Relaxed structures: amorphous Al74Li26 oxide

A learned potential made each cell by melting and quenching, and DFT then relaxed it at 0 K.

A cell of the glass, with its volume free (Al34Li12O57), relaxed in r2SCAN+rVV10:
103
Lattice="10.488 0 0 0 10.488 0 0 0 10.488" pbc="T T T"
O 3.196 3.748 0.004
Li 2.428 5.442 0.02
O 0.95 2.267 0.066
O 8.968 6.539 0.15
Al 2.187 8.577 0.251
O 4.078 8.845 0.421
Al 0.162 0.795 0.598
O 8.986 3.238 0.692
O 6.312 7.292 0.681
O 0.661 4.875 0.768
Al 5.884 5.596 0.943
O 1.321 10 0.943
O 8.388 9.092 1.023
Al 0.317 6.54 1.089
O 2.356 7.039 1.349
Al 5.892 1.638 1.541
Al 8.055 7.278 1.492
Al 0.377 3.297 1.607
Al 3.491 3.641 1.699
O 4.42 5.226 1.966
O 7.299 5.374 2.033
O 5.963 10.347 2.002
O 4.378 2.227 2.102
Al 8.164 3.837 2.088
Al 4.556 9.238 2.065
O 0.23 1.42 2.271
O 9.902 7.112 2.52
Al 7.6 9.76 2.458
Al 1.629 0.139 2.745
O 6.962 2.651 2.656
O 1.992 3.609 2.731
Al 3.409 6.6 2.802
O 3.233 9.933 2.807
O 9.609 3.823 3.112
O 4.787 7.773 3.096
O 7.483 8.123 3.085
O 8.113 0.42 3.598
Li 4.032 1.018 3.624
Li 5.949 5.029 3.566
O 1.974 7.11 3.848
Al 0.375 7.897 3.828
O 0.596 9.601 3.79
Li 9.892 0.575 3.874
O 2.21 1.18 4.117
Li 8.62 6.741 4.126
Al 7.086 1.732 4.209
Al 6.182 7.794 4.242
Al 1.989 2.839 4.353
O 3.903 5.628 4.539
O 6.848 6.293 4.715
O 5.571 1.084 4.754
Al 9.524 3.489 4.824
O 6.115 3.9 5.227
Li 2.073 10.137 5.214
Al 2.562 6.485 5.341
O 10.077 7.393 5.319
O 8.262 2.4 5.369
O 0.518 2.792 5.391
Al 4.48 4.272 5.587
O 6.135 8.844 5.616
O 3.029 3.342 5.675
O 8.999 4.923 5.691
Al 7.209 5.121 5.921
Al 5.738 0.021 6.108
O 1.398 5.403 6.137
Al 10.223 6.041 6.394
O 3.065 7.6 6.532
Li 4.792 8.275 6.805
Al 0.878 1.845 6.916
O 1.739 0.317 6.985
O 7.057 0.557 7.137
Al 8.256 1.805 7.09
O 4.478 10.103 7.226
O 9.835 1.15 7.26
Al 2.442 4.477 7.333
O 4.247 4.774 7.29
Li 7.493 9.097 7.407
O 6.882 5.675 7.506
Li 10.42 9.916 7.594
O 1.632 3.064 8.051
O 9.879 6.027 8.093
Al 3.016 10.358 8.096
Al 2.936 7.267 8.233
O 8.146 2.977 8.392
Al 5.426 5.49 8.421
O 2.219 5.731 8.639
O 9.096 8.815 8.605
O 4.713 7.152 8.725
Li 8.04 4.902 8.824
O 2.485 8.833 8.914
Li 5.587 0.714 8.966
O 3.379 1.099 9.256
Li 0.431 4.714 9.283
Al 9.735 7.318 9.25
O 6.557 9.411 9.323
Al 2.425 2.473 9.631
O 5.948 4.816 9.919
Al 8.206 9.693 9.87
Al 8.173 2.253 9.977
Al 5.443 8.249 9.962
O 9.142 0.709 10.123
O 0.673 7.654 10.217
O 6.591 1.688 10.457

A cell of the glass, with its volume free (Al34Li12O57), relaxed in r2SCAN+rVV10:
103
Lattice="10.393 0 0 0 10.393 0 0 0 10.393" pbc="T T T"
O 4.617 1.199 0.178
Al 8.009 3.733 0.249
O 2.972 7.124 0.163
Al 6.36 1.475 0.481
Li 4.639 8.079 0.523
Li 3.324 2.833 0.685
Al 7.353 6.616 0.708
O 6.444 8.092 1.028
O 1.64 10.259 0.959
O 4.059 4.526 1.17
O 0.574 2.428 1.434
O 6.653 3.031 1.408
O 1.283 5.069 1.396
Al 2.827 5.783 1.373
Li 2.22 8.537 1.397
Al 9.95 8.166 1.619
Al 4.218 0.39 1.703
O 8.854 4.07 1.806
O 8.733 6.896 1.809
Al 5.524 4.282 2.03
O 3.952 9.106 2.057
O 5.958 0.664 2.226
Al 1.302 1.019 2.195
Al 0.235 4.026 2.204
O 6.482 5.757 2.176
Li 7.319 9.457 2.17
O 9.236 9.619 2.312
O 3.053 1.569 2.407
O 0.96 7.694 2.522
O 3.355 6.432 3.059
Al 7.632 6.742 3.217
O 5.13 3.171 3.438
Al 6.273 1.801 3.506
Al 3.815 8.131 3.496
Al 8.48 3.998 3.605
O 0.68 0.615 3.734
Al 3.503 2.571 3.822
O 10.176 3.973 3.9
O 7.418 8.332 3.859
Al 9.732 9.873 3.98
O 2.438 3.848 4.157
O 7.694 2.534 4.285
Al 1.106 7.677 4.271
O 7.865 5.472 4.409
Al 3.032 5.422 4.538
O 2.49 8.73 4.489
Li 2.096 0.181 4.836
O 4.983 8.064 4.776
O 6.207 0.527 4.884
O 10.067 8.38 4.889
O 3.679 1.379 5.027
Al 6.373 9.091 4.995
Li 0.868 3.384 5.191
O 1.622 6.271 5.35
O 8.871 0.193 5.397
Li 6.102 6.142 5.403
O 4.424 5.404 5.566
Al 7.691 1.468 5.793
Li 9.113 5.575 5.851
Li 3.408 8.222 5.967
Al 4.817 1.003 6.268
Li 8.685 8.395 6.305
O 1.252 0.532 6.544
O 6.742 8.904 6.677
O 0.059 4.344 6.803
Al 9.964 0.355 6.888
O 6.256 1.927 6.857
O 4.176 9.785 6.888
Al 1.211 5.651 7.027
O 8.951 1.888 7.141
Al 4.358 5.581 7.313
O 8.941 6.674 7.383
Al 2.62 0.159 7.49
O 7.683 4.317 7.529
O 2.671 4.775 7.494
O 5.971 6.486 7.545
Al 5.326 8.276 7.555
O 3.639 1.625 7.714
O 3.681 7.287 7.665
Al 9.269 3.534 7.774
O 9.605 9.37 7.871
Al 6.398 3.21 8.066
O 4.871 4.038 8.235
O 0.982 6.939 8.246
Al 3.236 3.275 8.277
Al 7.534 6.053 8.273
Al 9.7 7.776 8.616
O 2.213 9.431 8.823
Al 2.478 7.617 8.941
Li 4.535 0.199 9.068
Li 8.559 0.996 9.154
O 5.352 8.925 9.179
O 0.113 1.038 9.317
O 7.108 2.511 9.506
O 9.554 3.528 9.547
O 7.961 7.591 9.451
O 2.183 2.987 9.59
Al 0.801 9.94 9.864
O 7.362 5.259 9.963
Al 6.902 8.951 9.963
Al 0.588 2.561 10.054
O 10.366 8.406 10.261
O 7.419 0.139 10.368

A cell of the glass, with its volume free (Al34Li12O57), relaxed in r2SCAN+rVV10:
103
Lattice="10.5841 0 0 0 10.5841 0 0 0 10.5841" pbc="T T T"
O 5.921 3.47 0.042
O 8.587 4.764 0.011
Li 8.383 6.654 0.113
O 6.45 8.041 0.108
O 0.421 8.959 0.233
O 2.969 9.723 0.222
O 1.42 6.013 0.523
Al 6.912 9.693 0.736
Al 4.386 3.21 0.772
O 8.515 10.487 0.926
Al 7.219 4.246 0.962
Al 0.483 7.438 1.24
Al 1.485 9.966 1.197
O 5.449 10.499 1.31
O 0.993 1.053 1.392
O 9.349 7.292 1.494
O 6.769 5.783 1.647
Al 4.072 9.379 1.56
O 3.609 4.542 1.723
Al 6.095 7.325 1.783
O 7.765 2.999 2.102
Al 2.004 5.261 2.103
O 4.445 7.788 2.052
Li 9.081 9.098 2.213
Li 8.51 1.191 2.282
O 4.781 2.499 2.419
O 1.475 8.571 2.393
O 7.08 8.73 2.381
Al 5.087 0.836 2.783
O 3.47 10.566 2.786
Al 0.851 1.983 2.852
O 1.454 3.657 2.9
O 0.591 6.31 2.876
Al 9.357 6.526 3.054
Al 4.398 3.997 3.297
O 9.876 2.269 3.612
Al 8.528 3.373 3.586
O 8.561 5.162 3.825
O 2.704 5.838 3.843
O 8.763 10.562 3.797
Al 1.82 7.512 3.898
O 6.158 0.328 4.023
O 5.49 5.1 3.961
O 9.114 7.942 4.032
Al 7.335 9.524 3.954
O 1.182 0.783 4.186
Al 2.714 10.47 4.389
Al 1.985 4.282 4.495
Al 10.02 0.738 4.781
O 3.474 3.389 4.764
Al 6.979 4.963 4.787
O 2.753 8.777 4.772
O 7.497 3.266 5.05
Li 4.393 6.256 5.075
O 6.607 8.593 5.243
O 3.824 0.736 5.422
Li 6.881 1.462 5.424
Li 5.146 9.903 5.402
O 0.842 7.288 5.522
Al 9.873 8.146 5.548
O 0.963 4.461 5.832
O 9.997 9.822 6
Al 3.714 2.275 6.212
O 6.615 5.871 6.198
O 9.717 1.7 6.304
Li 8.73 3.31 6.527
Al 7.108 7.502 6.475
Al 1.459 5.96 6.565
Li 2.234 8.502 6.56
O 3.166 6.351 6.716
O 8.883 7.251 6.68
Li 0.675 2.808 6.907
O 7.303 0.317 6.994
Al 9.071 0.282 7.133
O 2.385 2.389 7.365
O 4.864 2.958 7.464
Li 6.225 4.534 7.588
O 8.914 4.595 7.909
O 6.532 8.308 7.946
Al 9.47 6.252 8.032
O 0.686 5.995 8.138
Al 6.193 10.073 8.105
O 4.455 10.126 8.191
Al 3.866 6.091 8.303
O 1.6 9 8.322
Al 3.45 3.048 8.592
O 5.544 5.806 8.699
O 9.614 10.318 8.734
O 2.946 4.758 8.977
Al 0.013 8.854 9.122
Al 3.19 9.274 9.064
Al 5.729 7.432 9.244
O 9.479 7.488 9.243
O 3.934 7.651 9.181
Li 6.466 2.183 9.388
O 8.484 2.168 9.351
Al 9.268 3.714 9.427
Al 1.315 5.098 9.566
O 0.44 3.603 9.683
O 6.868 10.573 9.651
Al 8.548 0.545 9.896
O 3.339 2.422 10.219
Li 1.461 2.145 10.432

A cell of the glass, with its volume free (Al33Li11O55), relaxed in r2SCAN+rVV10:
99
Lattice="10.2703 0 0 0 10.2703 0 0 0 10.2703" pbc="T T T"
O 8.24 5.882 0.227
Al 8.771 7.582 0.408
O 2.029 3.625 0.612
Al 0.504 4.453 0.56
Al 6.435 9.867 0.577
Al 7.604 4.305 0.672
O 3.789 6.287 0.812
Li 2.39 9.539 0.906
Al 8.95 1.749 0.992
Al 2.911 2.215 1.1
O 9.336 3.593 1.244
O 4.673 2.724 1.288
O 0.73 5.999 1.497
O 7.637 0.644 1.712
Li 5.462 6.128 1.753
Al 2.439 6.462 1.938
O 10.218 1.112 2.02
O 9.255 8.024 2.002
O 5.669 9.442 2.05
O 6.938 4.14 2.292
O 2.573 8.17 2.471
Li 9.508 9.728 2.742
O 2.631 1.557 2.757
Al 5.612 3.105 2.78
Al 10.077 6.746 2.887
Li 4.38 8.544 2.881
O 2.658 5.232 3.127
Al 6.653 0.125 3.214
Li 8.812 4.029 3.188
Al 0.983 1.173 3.371
O 5.552 1.506 3.583
O 5.023 6.828 3.577
O 9.038 5.75 3.867
Al 3.843 1.27 4.051
O 5.058 4.048 4.106
Al 4.051 5.438 4.081
Al 2 8.548 4.127
O 0.887 9.895 4.142
Li 6.973 4.978 4.174
O 0.856 7.178 4.227
O 3.737 9.826 4.413
O 6.491 9.085 4.539
O 8.155 0.617 4.633
O 0.417 2.182 4.743
Li 1.612 5.414 4.78
Al 5.849 7.482 4.98
O 7.983 3.383 5.177
Al 9.015 1.984 5.36
O 3.232 2.187 5.386
O 7.076 6.396 5.436
Al 8.807 6.598 5.45
O 3.417 5.649 5.66
Al 7.73 9.527 5.688
O 8.97 8.354 5.879
Li 0.484 8.999 5.942
Al 1.667 2.53 6.034
Li 4.204 3.817 5.992
O 2.408 8.404 6.002
Al 3.84 9.416 6.113
O 1.321 4.156 6.365
O 4.83 7.965 6.38
Al 7.09 3.642 6.657
Al 3.311 6.882 6.832
O 5.639 4.46 6.94
O 9.498 5.948 6.938
O 9.352 1.644 7.079
O 4.223 0.297 7.428
O 6.968 9.529 7.399
O 6.85 2.008 7.462
Al 0.742 5.235 7.522
O 1.737 1.636 7.615
O 1.736 6.664 7.728
Li 9.053 8.586 7.802
Al 5.899 0.638 7.931
O 0.446 9.455 7.916
O 8.125 4.086 8.072
Al 0.257 0.876 8.192
O 7.081 6.605 8.292
Al 5.724 5.402 8.37
O 4.209 6.354 8.39
Al 8.324 2.374 8.546
Al 3.212 1.381 8.588
Al 8.758 5.745 8.63
Al 6.585 8.224 8.647
Al 1.056 7.987 8.696
O 4.225 2.761 8.845
O 0.12 4.815 9.126
O 9.722 7.407 9.189
O 9.526 1.429 9.545
O 5.866 0.818 9.674
O 5.21 8.538 9.652
Al 3.859 7.438 9.77
O 2.346 8.286 9.784
O 5.922 4.548 9.938
Al 5.591 2.675 9.969
O 7.651 8.799 10.009
Li 3.634 4.532 10.139
O 2.709 0.906 10.203
O 7.469 2.647 10.194

A cell of the glass, with its volume free (Al32Li12O54), relaxed in r2SCAN+rVV10:
98
Lattice="10.0372 0 0 0 10.0372 0 0 0 10.0372" pbc="T T T"
Al 7.156 0.822 0.038
O 7.866 3.72 0.347
O 7.712 6.37 0.292
O 4.648 6.924 0.402
Li 0.661 1.459 0.557
O 3.623 9.389 0.789
O 6.021 1.569 1.236
Al 2.029 3.475 1.236
O 5.648 4.502 1.174
O 2.704 1.813 1.306
O 1.149 8.116 1.27
Al 9.607 8.988 1.308
O 8.131 0.121 1.475
O 2.916 4.907 1.481
Al 4.459 5.734 1.704
Li 1.609 6.303 1.816
Al 6.6 3.11 1.894
Al 8.501 6.086 1.937
O 0.397 0.419 2.058
Li 4.353 1.121 2.09
Al 2.587 8.676 2.115
O 0.027 5.4 2.223
Li 6.497 0.075 2.423
O 8.718 7.793 2.412
O 0.95 2.949 2.55
Al 8.953 1.017 2.916
O 8.123 2.577 2.877
Al 1.685 1.368 3.076
O 7.622 5.253 3.22
O 2.788 7.286 3.16
O 5.052 6.242 3.334
O 2.749 9.967 3.316
Al 0.247 4.233 3.491
O 5.836 3.335 3.576
O 5.292 0.721 3.947
O 7.958 9.954 4.029
Al 8.532 8.278 4.089
O 3.016 2.218 4.276
O 0.327 1.097 4.391
Al 7.529 3.487 4.388
Al 6.483 5.977 4.384
Li 1.318 6.82 4.465
Al 3.913 7.027 4.539
O 1.528 4.773 4.594
Al 4.854 2.451 4.731
Al 3.719 0.157 4.829
O 9.279 3.725 4.897
O 0.015 8.251 4.949
O 7.251 7.498 4.958
Al 6.673 0.468 5.102
Al 2.547 3.593 5.329
O 4.402 8.61 5.312
O 7.178 2.081 5.545
Al 0.652 9.796 5.535
O 6.939 4.68 5.663
Li 9.131 1.741 5.827
O 4.23 3.856 5.802
O 5.23 6.374 5.792
O 2.661 6.889 5.848
O 2.35 9.835 6.036
O 4.522 1.31 6.18
Al 10.033 4.218 6.411
Al 5.425 4.843 6.611
Al 6.1 7.835 6.574
O 6.447 9.609 6.594
Li 9.194 7.593 6.681
O 1.485 3.207 6.753
O 9.667 0.175 6.895
O 0.096 5.897 6.864
Al 3.24 8.391 6.878
Li 2.821 1.211 7.272
Li 7.943 5.459 7.303
Al 1.732 6.375 7.272
Li 7.268 2.755 7.365
Al 5.427 0.688 7.598
O 7.495 7.296 7.645
O 8.921 3.662 7.69
O 4.7 7.739 7.855
O 1.9 7.94 7.977
O 2.661 5.201 8.161
O 5.974 4.873 8.261
Al 2.157 3.578 8.412
O 4.082 9.991 8.491
Al 9.871 0.136 8.598
O 6.529 1.568 8.56
O 3.268 2.358 8.792
Li 4.209 6.038 8.825
O 1.424 0.374 9.263
Al 7.678 7.857 9.289
Al 9.174 3.168 9.356
O 8.985 1.418 9.466
O 9.23 8.731 9.515
Li 1.602 8.513 9.598
Al 4.721 8.511 9.584
O 6.456 9.085 9.719
Al 3.069 0.87 9.776
O 0.908 3.446 9.768
Al 6.667 4.937 9.867

A cell of the glass, with its volume free (Al33Li11O55), relaxed in r2SCAN+rVV10:
99
Lattice="10.2729 0 0 0 10.2729 0 0 0 10.2729" pbc="T T T"
O 2.063 8.148 0.005
Li 3.622 0.281 0.214
Li 7.915 5.743 0.178
O 6.671 4.379 0.313
O 9.668 5.231 0.435
O 9.578 8.882 0.42
Al 9.889 3.463 0.633
Al 6.327 0.927 0.748
O 6.808 9.544 0.69
O 1.412 3.653 0.838
Li 5.293 8.256 0.981
Al 1.553 1.753 1.39
Li 4.598 4.983 1.355
O 1.615 0.052 1.468
O 4.77 1.033 1.462
O 7.422 2.036 1.664
Al 2.102 8.728 1.736
O 10.018 2.178 1.891
Al 6.68 3.626 1.869
O 5.556 6.655 2.101
Al 9.506 8.728 2.161
Li 9.93 5.926 2.294
O 3.659 8.429 2.331
O 3.077 5.564 2.404
Al 2.029 4.221 2.482
O 8.516 7.34 2.582
O 2.576 2.522 2.712
O 5.2 3.486 2.723
Al 4.279 2.007 2.819
O 7.643 4.787 2.79
Al 7.056 6.481 2.849
O 0.796 8.097 2.811
Al 8.574 1.598 2.943
Al 4.037 6.879 2.982
O 9.059 10.136 3.09
O 0.591 4.6 3.344
O 7.114 1.056 4.167
O 4.275 0.999 4.307
O 8.669 2.904 4.288
Al 7.535 4.551 4.574
O 6.82 6.302 4.629
Al 0.876 8.318 4.645
Al 10.089 3.958 4.734
Li 8.701 6.874 4.704
O 6.713 8.95 4.741
Al 8.367 9.703 4.705
O 4.242 7.033 4.754
Al 5.754 0.204 4.986
O 1.618 9.876 4.99
O 9.48 8.387 5.218
Li 0.406 1.107 5.426
O 8.99 5.18 5.385
O 1.464 6.856 5.396
Al 5.821 7.582 5.38
Al 3.146 0.205 5.456
O 6.492 3.643 5.633
Al 7.669 1.952 5.745
O 8.938 0.618 5.855
O 0.579 3.001 5.963
Al 3.038 6.493 5.995
O 4.461 9.396 5.98
O 3.656 4.874 6.294
O 6.209 1.035 6.518
Li 2.43 3.335 6.524
Al 5.201 4.187 6.713
Li 10.215 6.549 6.687
O 3.096 1.221 6.933
O 5.853 7.59 7.144
Li 8.03 4.677 7.245
Li 9.546 9.729 7.23
O 8.376 2.677 7.28
O 3.1 7.502 7.51
Al 4.908 1.201 7.689
Al 10.122 3.267 7.667
Al 4.471 8.652 7.656
O 4.797 2.928 7.863
O 9.79 4.964 7.908
O 6.153 5.009 8.048
O 1.564 3.038 8.231
Al 2.019 1.287 8.408
O 0.926 10.228 8.398
O 0.107 7.493 8.521
Al 8.129 1.631 8.731
Al 6.094 6.68 8.654
O 4.511 10.072 8.688
O 8.306 10.17 8.652
Al 0.181 5.882 9.215
Al 2.937 6.96 9.238
Al 5.636 3.65 9.34
O 1.951 5.51 9.309
O 6.473 1.884 9.445
O 9.491 2.578 9.436
O 4.658 7.262 9.499
O 7.502 7.263 9.456
Al 0.622 8.876 9.458
Al 2.483 3.725 9.653
Al 7.973 8.918 9.83
O 2.552 1.755 10.029
O 4.112 4.101 10.074
